Relaxed structures from a DFT study of the Σ25 (534)[11-2] symmetric tilt grain boundary in bcc Fe

They can include metastable forms and reference structures, such as a clean host or a free molecule. Learned potentials proposed many of the starting structures, and made any amorphous part.

One form of the boundary (Fe60, net moment 161.1 μB), relaxed in r2SCAN:
60
Lattice="4.681 -4.1374 0 2.3405 4.1374 0 0 0 24.714" pbc="T T T"
Fe 5.854 -1.949 0.035
Fe 4.696 0.212 0.384
Fe 3.494 2.345 0.888
Fe 4.694 -3.779 1.257
Fe 3.53 -1.607 1.574
Fe 2.311 0.518 2.141
Fe 5.868 -1.468 2.488
Fe 4.709 0.705 2.739
Fe 3.461 2.81 3.43
Fe 4.674 -3.296 3.708
Fe 3.548 -1.123 3.891
Fe 2.236 0.929 4.83
Fe 5.836 -1.017 4.984
Fe 4.684 1.173 5.027
Fe 4.666 -3.086 6.219
Fe 3.514 -0.895 6.177
Fe 3.406 2.998 6.374
Fe 4.718 0.946 7.312
Fe 5.844 -1.227 7.495
Fe 2.291 0.741 7.773
Fe 3.539 -1.364 8.464
Fe 4.697 -3.536 8.715
Fe 3.481 2.587 9.062
Fe 4.7 0.462 9.629
Fe 5.864 -1.71 9.947
Fe 2.324 0.276 10.315
Fe 3.526 -1.856 10.819
Fe 4.683 -4.017 11.169
Fe 3.499 2.103 11.533
Fe 4.693 -0.035 12.027
Fe 1.168 1.949 12.392
Fe 2.325 -0.212 12.741
Fe 3.527 -2.345 13.245
Fe 2.328 3.779 13.614
Fe 3.492 1.607 13.931
Fe 4.711 -0.518 14.498
Fe 1.154 1.468 14.845
Fe 2.313 -0.705 15.096
Fe 3.561 -2.81 15.787
Fe 2.347 3.296 16.065
Fe 3.474 1.123 16.248
Fe 4.786 -0.929 17.187
Fe 1.185 1.017 17.341
Fe 2.337 -1.173 17.384
Fe 3.508 0.895 18.533
Fe 2.356 3.086 18.576
Fe 3.615 -2.998 18.731
Fe 2.303 -0.946 19.669
Fe 1.177 1.227 19.852
Fe 4.731 -0.741 20.13
Fe 3.483 1.364 20.821
Fe 2.324 3.536 21.072
Fe 3.541 -2.587 21.419
Fe 2.322 -0.462 21.986
Fe 1.158 1.71 22.304
Fe 4.698 -0.276 22.672
Fe 3.495 1.856 23.176
Fe 2.338 4.017 23.526
Fe 3.522 -2.103 23.89
Fe 2.329 0.035 24.384

One form of the boundary (Fe60, net moment 161 μB), relaxed in r2SCAN:
60
Lattice="4.681 -4.1374 0 2.3405 4.1374 0 0 0 24.713" pbc="T T T"
Fe 2.354 2.157 0.067
Fe 5.84 0.155 0.561
Fe 2.348 -1.83 0.931
Fe 1.188 0.337 1.267
Fe 4.66 -1.672 1.793
Fe 3.53 0.478 2.156
Fe 2.365 2.651 2.443
Fe 5.818 0.631 3.064
Fe 2.349 -1.347 3.381
Fe 1.209 0.825 3.604
Fe 4.605 -1.228 4.389
Fe 3.505 0.958 4.628
Fe 2.364 3.136 4.741
Fe 2.326 -0.982 5.886
Fe 5.745 0.967 5.886
Fe 1.175 1.219 5.886
Fe 2.364 3.136 7.03
Fe 3.505 0.958 7.143
Fe 4.605 -1.228 7.382
Fe 1.209 0.825 8.167
Fe 2.349 -1.347 8.39
Fe 5.818 0.631 8.707
Fe 2.365 2.651 9.329
Fe 3.53 0.478 9.615
Fe 4.66 -1.672 9.978
Fe 1.188 0.337 10.504
Fe 2.348 -1.83 10.841
Fe 5.84 0.155 11.21
Fe 2.354 2.157 11.705
Fe 3.511 0 12.064
Fe 4.667 -2.157 12.423
Fe 1.182 -0.155 12.917
Fe 4.673 1.83 13.287
Fe 5.833 -0.337 13.623
Fe 2.362 1.672 14.15
Fe 3.491 -0.478 14.513
Fe 4.656 -2.651 14.799
Fe 1.204 -0.631 15.421
Fe 4.673 1.347 15.738
Fe 5.813 -0.825 15.96
Fe 2.417 1.228 16.746
Fe 3.517 -0.958 16.985
Fe 4.658 -3.136 17.098
Fe 5.847 -1.219 18.242
Fe 1.276 -0.967 18.242
Fe 4.696 0.982 18.242
Fe 4.658 -3.136 19.386
Fe 3.517 -0.958 19.499
Fe 2.417 1.228 19.739
Fe 5.813 -0.825 20.524
Fe 4.673 1.347 20.747
Fe 1.204 -0.631 21.063
Fe 4.656 -2.651 21.685
Fe 3.491 -0.478 21.972
Fe 2.362 1.672 22.334
Fe 5.833 -0.337 22.861
Fe 4.673 1.83 23.197
Fe 1.182 -0.155 23.567
Fe 4.667 -2.157 24.061
Fe 3.511 0 24.42

The cleaved cell (Fe60, net moment 162.9 μB), relaxed in r2SCAN:
60
Lattice="4.681 -4.1374 0 2.3405 4.1374 0 0 0 37.713" pbc="T T F"
Fe 2.361 3.185 7.016
Fe 3.628 0.983 7.249
Fe 4.603 -1.282 7.607
Fe 1.273 0.899 8.061
Fe 2.303 -1.266 8.429
Fe 5.84 0.668 8.657
Fe 2.344 2.676 9.281
Fe 3.525 0.507 9.64
Fe 4.654 -1.657 10.013
Fe 1.17 0.353 10.475
Fe 2.333 -1.811 10.863
Fe 5.833 0.169 11.215
Fe 2.338 2.165 11.689
Fe 3.5 0.012 12.078
Fe 4.662 -2.15 12.428
Fe 1.17 -0.149 12.904
Fe 4.667 1.839 13.291
Fe 5.833 -0.331 13.628
Fe 2.357 1.673 14.151
Fe 3.491 -0.475 14.52
Fe 4.657 -2.649 14.81
Fe 1.203 -0.628 15.414
Fe 4.672 1.348 15.742
Fe 5.818 -0.824 15.971
Fe 2.413 1.226 16.743
Fe 3.517 -0.954 16.985
Fe 4.654 -3.128 17.106
Fe 1.276 -0.977 18.224
Fe 5.848 -1.231 18.257
Fe 4.697 0.972 18.25
Fe 4.667 -3.168 19.395
Fe 3.517 -0.988 19.497
Fe 2.423 1.205 19.739
Fe 5.812 -0.852 20.536
Fe 4.674 1.319 20.755
Fe 1.204 -0.658 21.073
Fe 4.655 -2.681 21.694
Fe 3.488 -0.508 21.974
Fe 2.357 1.642 22.348
Fe 5.829 -0.368 22.866
Fe 4.664 1.804 23.198
Fe 1.171 -0.188 23.585
Fe 4.663 -2.184 24.067
Fe 3.498 -0.021 24.426
Fe 2.333 2.129 24.819
Fe 5.834 0.134 25.271
Fe 2.329 -1.847 25.636
Fe 1.165 0.308 26.027
Fe 4.663 -1.686 26.489
Fe 3.504 0.468 26.852
Fe 2.339 2.634 27.241
Fe 5.824 0.625 27.695
Fe 2.355 -1.349 28.075
Fe 1.172 0.819 28.433
Fe 4.671 -1.188 29.051
Fe 3.473 1.014 29.281
Fe 2.442 3.178 29.654
Fe 5.773 0.999 30.099
Fe 2.46 -0.873 30.46
Fe 1.185 1.327 30.697
